Relaxed point defects in TaZn2P3 (Cmc21)

Each is one defect in a periodic cell, named by the atoms that it adds and removes. Nearby atoms may have rearranged, and its site needn't be the most stable one. Unless it was free, the lattice is the bulk crystal's, which may come from another functional.

One interstitial H atom (HP18Ta6Zn12, net moment 1 μB), relaxed in r2SCAN with the lattice free:
37
Lattice="0.0647 6.9017 -6.3099 5.8742 10.3593 -0.0512 5.7672 -10.2983 0.0002" pbc="T T T"
Zn 7.856 2.382 -6.301
Zn 9.686 5.791 -6.289
Zn 7.895 9.275 -6.264
Zn 3.998 2.318 -6.235
Zn 2.099 5.759 -6.168
Zn 4.04 9.259 -6.203
Ta 5.974 12.687 -6.109
P 6.035 -0.966 -4.59
H 4.773 -1.46 -4.117
P 5.892 5.707 -3.985
P 4.005 2.382 -3.853
P 7.82 2.393 -3.906
P 9.699 5.764 -3.925
P 7.712 9.247 -3.891
P 2.057 5.839 -3.818
P 3.968 9.193 -3.832
P 5.96 12.519 -3.677
Ta 5.86 -5.693 -3.371
Ta 5.933 1.155 -3.304
Zn 7.649 -2.163 -3.222
Ta 5.86 7.983 -3.131
Zn 2.222 1.068 -3.007
Zn 9.618 1.104 -3.008
Zn 3.928 4.628 -3.006
Zn 7.839 4.601 -3.02
Zn 3.407 -2.554 -2.912
Ta 5.871 -8.058 -1.019
P 5.867 -5.623 -0.966
P 5.887 1.216 -0.896
P 7.722 -2.277 -0.822
P 3.95 -2.307 -0.688
P 2.134 1.08 -0.668
P 9.717 1.145 -0.654
P 7.806 4.651 -0.65
P 5.902 8.054 -0.709
P 4.023 4.63 -0.625
Ta 5.859 -1.066 -0.076
